Relaxed crystal structures

Cd3MnS4 (P-43m), relaxed in r2SCAN:
{"group": "P-43m", "cell": {"a": 5.804}, "sites": [["Cd", "3c", 0, 0.5, 0.5], ["Mn", "1a", 0, 0, 0], ["S", "4e", 0.2414, 0.2414, 0.2414]]}

K2MnS2 (Ibam), relaxed in r2SCAN:
{"group": "Ibam", "cell": {"a": 6.92, "b": 12.656, "c": 6.096}, "sites": [["K", "8j", 0.157, 0.3528, 0], ["Mn", "4a", 0, 0, 0.25], ["S", "8j", 0.1939, 0.1027, 0]]}

KMnS2 (I-4m2), relaxed in r2SCAN:
{"group": "I-4m2", "cell": {"a": 3.719, "c": 13.409}, "sites": [["K", "2a", 0, 0, 0], ["Mn", "2c", 0, 0.5, 0.25], ["S", "4e", 0, 0, 0.3528]]}

MnCrS2 (P-4m2), relaxed in r2SCAN:
{"group": "P-4m2", "cell": {"a": 3.84, "c": 5.58}, "sites": [["Mn", "1a", 0, 0, 0], ["Cr", "1c", 0.5, 0.5, 0.5], ["S", "2g", 0, 0.5, 0.2556]]}

CoMnS2 (P-4m2), relaxed in r2SCAN:
{"group": "P-4m2", "cell": {"a": 3.823, "c": 5.367}, "sites": [["Mn", "1a", 0, 0, 0], ["Co", "1c", 0.5, 0.5, 0.5], ["S", "2g", 0, 0.5, 0.2629]]}

RbMnS2 (C2/c), relaxed in r2SCAN:
{"group": "C2/c", "cell": {"a": 7.715, "b": 11.061, "c": 5.793, "beta": 112.29}, "sites": [["Rb", "4e", 0, 0.35, 0.25], ["Mn", "4e", 0, 0.9928, 0.25], ["S", "8f", 0.2019, 0.0862, 0.111]]}

K3MnS4 (I-43m), relaxed in r2SCAN:
{"group": "I-43m", "cell": {"a": 7.616}, "sites": [["K", "6b", 0, 0.5, 0.5], ["Mn", "2a", 0, 0, 0], ["S", "8c", 0.1607, 0.1607, 0.1607]]}

Na5MnS4 (P-42m), relaxed in r2SCAN:
{"group": "P-42m", "cell": {"a": 6.173, "c": 6.189}, "sites": [["Na", "1a", 0, 0, 0], ["Na", "1b", 0.5, 0.5, 0.5], ["Na", "1c", 0, 0, 0.5], ["Na", "2f", 0.5, 0, 0.5], ["Mn", "1d", 0.5, 0.5, 0], ["S", "4n", 0.2732, 0.2732, 0.2236]]}

NaMnS2 (C2/m), relaxed in r2SCAN:
{"group": "C2/m", "cell": {"a": 6.698, "b": 3.459, "c": 6.911, "beta": 111.11}, "sites": [["Mn", "2a", 0, 0, 0], ["Na", "2d", 0, 0.5, 0.5], ["S", "4i", 0.7088, 0, 0.2078]]}

LiMnS2 (C2/m), relaxed in r2SCAN:
{"group": "C2/m", "cell": {"a": 6.444, "b": 3.419, "c": 6.405, "beta": 111.45}, "sites": [["Mn", "2a", 0, 0, 0], ["Li", "2d", 0, 0.5, 0.5], ["S", "4i", 0.717, 0, 0.2306]]}
